Relaxed crystal structures

Hf2Mn3Fe (R-3m), relaxed in r2SCAN:
{"group": "R-3m", "cell": {"a": 5.05, "c": 12.414}, "sites": [["Hf", "6c", 0, 0, 0.3742], ["Fe", "3a", 0, 0, 0], ["Mn", "9d", 0.5, 0, 0.5]]}

HfFeGe (P-62m), relaxed in r2SCAN:
{"group": "P-62m", "cell": {"a": 6.698, "c": 3.609}, "sites": [["Hf", "3g", 0.5912, 0, 0.5], ["Fe", "3f", 0.2493, 0, 0], ["Ge", "2c", "1/3", "2/3", 0], ["Ge", "1b", 0, 0, 0.5]]}

HfFeSi (P-62m), relaxed in r2SCAN:
{"group": "P-62m", "cell": {"a": 6.575, "c": 3.556}, "sites": [["Hf", "3g", 0.59, 0, 0.5], ["Fe", "3f", 0.2472, 0, 0], ["Si", "2c", "1/3", "2/3", 0], ["Si", "1b", 0, 0, 0.5]]}

Hf2FeAs2 (P63/mmc), relaxed in r2SCAN:
{"group": "P6_3/mmc", "cell": {"a": 4.043, "c": 12.076}, "sites": [["Hf", "4f", "1/3", "2/3", 0.1175], ["Fe", "2b", 0, 0, 0.25], ["As", "2a", 0, 0, 0], ["As", "2d", "1/3", "2/3", 0.75]]}

FeHfTe2 (P3m1), relaxed in r2SCAN:
{"group": "P3m1", "cell": {"a": 4.263, "c": 7.08}, "sites": [["Hf", "1a", 0, 0, 0], ["Fe", "1b", "1/3", "2/3", 0.8449], ["Te", "1b", "1/3", "2/3", 0.2242], ["Te", "1c", "2/3", "1/3", 0.7281]]}

HfFe4Si2 (Pnnm), relaxed in r2SCAN:
{"group": "Pnnm", "cell": {"a": 6.537, "b": 7.224, "c": 3.85}, "sites": [["Hf", "2a", 0, 0, 0], ["Fe", "4g", 0.1515, 0.3914, 0], ["Fe", "4g", 0.4217, 0.1519, 0], ["Si", "4g", 0.2673, 0.6992, 0]]}

HfFe4Si2 (P42/mnm), no spin, relaxed in r2SCAN:
{"group": "P4_2/mnm", "cell": {"a": 6.861, "c": 3.606}, "sites": [["Hf", "2a", 0, 0, 0], ["Fe", "8i", 0.1512, 0.5835, 0], ["Si", "4f", 0.2815, 0.2815, 0]]}

HfFe4As2 (P42/mnm), relaxed in r2SCAN:
{"group": "P4_2/mnm", "cell": {"a": 7.114, "c": 3.844}, "sites": [["Hf", "2b", 0, 0, 0.5], ["Fe", "8i", 0.0952, 0.3496, 0], ["As", "4g", 0.2087, 0.7913, 0]]}

HfFe4Ge2 (P42/mnm), relaxed in r2SCAN:
{"group": "P4_2/mnm", "cell": {"a": 7.004, "c": 3.983}, "sites": [["Hf", "2b", 0, 0, 0.5], ["Fe", "8i", 0.1053, 0.3626, 0], ["Ge", "4g", 0.21, 0.79, 0]]}
